Relaxed surfaces of Ca2Pt7AlAs3 (I-4m2)

Miller indices refer to the conventional cell with roughly a = 4.1 Å, c = 27.9 Å. A slab's termination, or an adsorbate's site, needn't be the most stable one. Unless it was free, the lattice is the bulk crystal's, which may come from another functional.

A (116) slab (5 Al, 15 As, 10 Ca and 35 Pt atoms), relaxed in r2SCAN with the first 17 atoms held:
65
Lattice="5.7413 0 0 0 16.5468 0 0 0 26.2323" pbc="T T F"
Pt 2.871 3.403 11.199
As 2.871 9.198 11.369
As 0 16.426 12.412
Pt 0 5.674 12.583
Pt 1.435 14.395 12.855
Pt 4.306 14.452 12.891
Ca 2.871 0.976 13.081
As 4.306 3.791 13.116
Al 0 12.065 13.116
Pt 2.871 12.065 13.116
Ca 2.871 6.606 13.151
Pt 4.306 9.677 13.342
Pt 1.435 9.735 13.377
Pt 0 1.909 13.65
As 0 7.704 13.82
As 2.871 14.932 14.864
Pt 2.871 4.179 15.034
As 0.054 2.838 7.33
Pt 5.52 8.875 7.818
As 4.309 6.832 8.015
Pt 1.35 0.898 8.115
Ca 2.891 3.986 8.149
Pt 4.376 1.027 8.161
Pt 2.979 15.181 8.235
Ca 2.85 9.942 8.284
Al 5.707 15.13 8.399
Pt 0.007 4.943 8.545
Pt 4.246 12.894 8.569
Pt 1.54 12.997 8.632
As 0.053 11.026 8.742
As 2.833 1.365 9.986
Pt 2.857 7.211 9.977
Ca 5.708 2.552 10.55
As 1.389 5.299 10.541
Pt 1.435 15.877 10.472
Pt 4.287 15.908 10.496
Ca 5.724 8.146 10.598
Al 2.906 13.502 10.759
Pt 5.697 13.5 10.807
Pt 1.397 11.14 10.896
Pt 4.319 11.145 10.877
Pt 1.397 12.989 15.336
Pt 5.697 10.629 15.425
Pt 4.319 12.984 15.355
Al 2.906 10.628 15.474
Ca 5.724 15.984 15.634
As 1.389 2.284 15.691
Ca 5.708 5.031 15.683
Pt 4.287 8.221 15.736
Pt 1.435 8.253 15.761
As 2.833 6.217 16.246
Pt 2.857 0.371 16.255
As 0.053 13.104 17.49
Pt 1.54 11.132 17.6
Pt 0.007 2.64 17.687
Pt 4.246 11.235 17.663
Al 5.707 8.999 17.834
Ca 2.85 14.187 17.949
Pt 2.979 8.948 17.997
Ca 2.891 3.596 18.084
Pt 4.376 6.556 18.071
Pt 1.35 6.684 18.117
As 4.309 0.751 18.217
Pt 5.52 15.255 18.414
As 0.054 4.744 18.902

A (116) slab with As6Ca4Pt8 beyond the crystal's formula (3 Al, 15 As, 10 Ca and 29 Pt atoms), relaxed in r2SCAN:
57
Lattice="5.7413 0 0 0 16.5468 0 0 0 26.2323" pbc="T T F"
As 0.028 2.903 7.355
Pt 5.569 9.279 7.706
As 4.526 7.128 7.799
Ca 2.911 3.972 8.204
Ca 2.769 9.919 8.19
Pt 1.398 1.23 8.429
Pt 5.724 5.087 8.363
Pt 4.41 1.255 8.498
As 0.011 11.389 8.797
Pt 2.95 7.259 9.659
As 2.848 1.376 10.296
As 1.392 5.459 10.356
Ca 0.033 8.27 10.439
Ca 5.714 2.708 10.664
Pt 4.236 11.402 10.715
Pt 1.434 15.946 10.683
Pt 4.273 15.907 10.681
Pt 1.453 11.318 10.779
Pt 0.033 13.571 10.969
Al 2.86 13.703 11.025
As 2.897 9.241 11.103
Pt 2.765 3.62 11.26
Pt 5.726 5.632 12.355
As 5.737 16.453 12.637
Ca 2.867 6.581 12.861
As 4.328 3.791 13.116
Pt 1.463 9.642 13.094
Pt 4.335 9.667 13.07
Al 0.008 12.065 13.116
Pt 2.891 12.065 13.116
Pt 1.463 14.487 13.138
Pt 4.335 14.463 13.162
Ca 2.867 1.001 13.372
As 5.737 7.677 13.595
Pt 5.726 1.951 13.878
Pt 2.765 3.962 14.972
As 2.897 14.889 15.129
Al 2.86 10.427 15.208
Pt 0.033 10.558 15.263
Pt 1.434 8.183 15.55
Pt 4.236 12.727 15.517
Pt 1.453 12.811 15.453
Ca 5.714 4.875 15.569
Pt 4.273 8.223 15.551
Ca 0.033 15.859 15.793
As 1.392 2.123 15.876
As 2.848 6.207 15.936
Pt 2.95 0.324 16.574
As 0.011 12.741 17.435
Pt 4.41 6.328 17.735
Pt 1.398 6.353 17.803
Pt 5.724 2.496 17.869
Ca 2.911 3.61 18.028
Ca 2.769 14.21 18.042
As 4.526 0.455 18.433
Pt 5.569 14.85 18.526
As 0.028 4.68 18.877

A (116) slab with AlAsCa2Pt7 beyond the crystal's formula (5 Al, 13 As, 10 Ca and 35 Pt atoms), relaxed in r2SCAN:
63
Lattice="5.7413 0 0 0 16.5468 0 0 0 26.2323" pbc="T T F"
As 5.636 3.159 7.583
As 4.907 7.958 7.984
Ca 2.802 4.017 8.118
Ca 2.773 10.455 8.167
Pt 1.303 1.189 8.3
Pt 4.313 1.152 8.343
Pt 2.754 15.319 8.401
Pt 5.561 5.55 8.526
Pt 5.63 10.211 8.635
Al 0 15.316 8.552
Pt 1.402 13.057 8.742
Pt 4.254 13.138 8.787
Pt 3.167 7.307 9.629
As 2.801 1.497 10.196
As 1.494 5.564 10.338
Pt 4.264 15.973 10.644
Ca 5.692 2.732 10.656
Ca 0.129 8.233 10.705
Pt 1.417 16.029 10.679
Pt 1.386 11.159 10.792
Pt 4.324 11.255 10.871
Al 2.819 13.574 10.853
Pt 0.04 13.556 11.001
As 2.921 9.23 11.105
Pt 2.783 3.684 11.223
Pt 0.057 5.599 12.355
As 5.733 16.513 12.576
Ca 2.901 6.558 12.928
As 4.323 3.791 13.116
Pt 1.478 9.588 13.141
Al 0.021 12.065 13.116
Pt 2.809 12.065 13.116
Pt 1.478 14.541 13.091
Pt 4.291 14.511 13.063
Pt 4.291 9.618 13.17
Ca 2.901 1.024 13.304
As 5.733 7.617 13.656
Pt 0.057 1.983 13.878
Pt 2.783 3.898 15.009
As 2.921 14.899 15.128
Pt 0.04 10.573 15.231
Al 2.819 10.555 15.379
Pt 4.324 12.874 15.361
Pt 1.386 12.97 15.441
Ca 0.129 15.896 15.527
Ca 5.692 4.851 15.576
Pt 1.417 8.1 15.553
Pt 4.264 8.156 15.589
As 1.494 2.019 15.895
As 2.801 6.086 16.036
Pt 3.167 0.275 16.603
Pt 4.254 10.991 17.445
Pt 1.402 11.073 17.49
Pt 5.63 13.918 17.597
Pt 5.561 2.033 17.706
Al 0 8.813 17.68
Pt 2.754 8.81 17.831
Pt 1.303 6.394 17.933
Pt 4.313 6.43 17.89
Ca 2.802 3.565 18.114
Ca 2.773 13.675 18.066
As 4.907 16.171 18.248
As 5.636 4.423 18.65
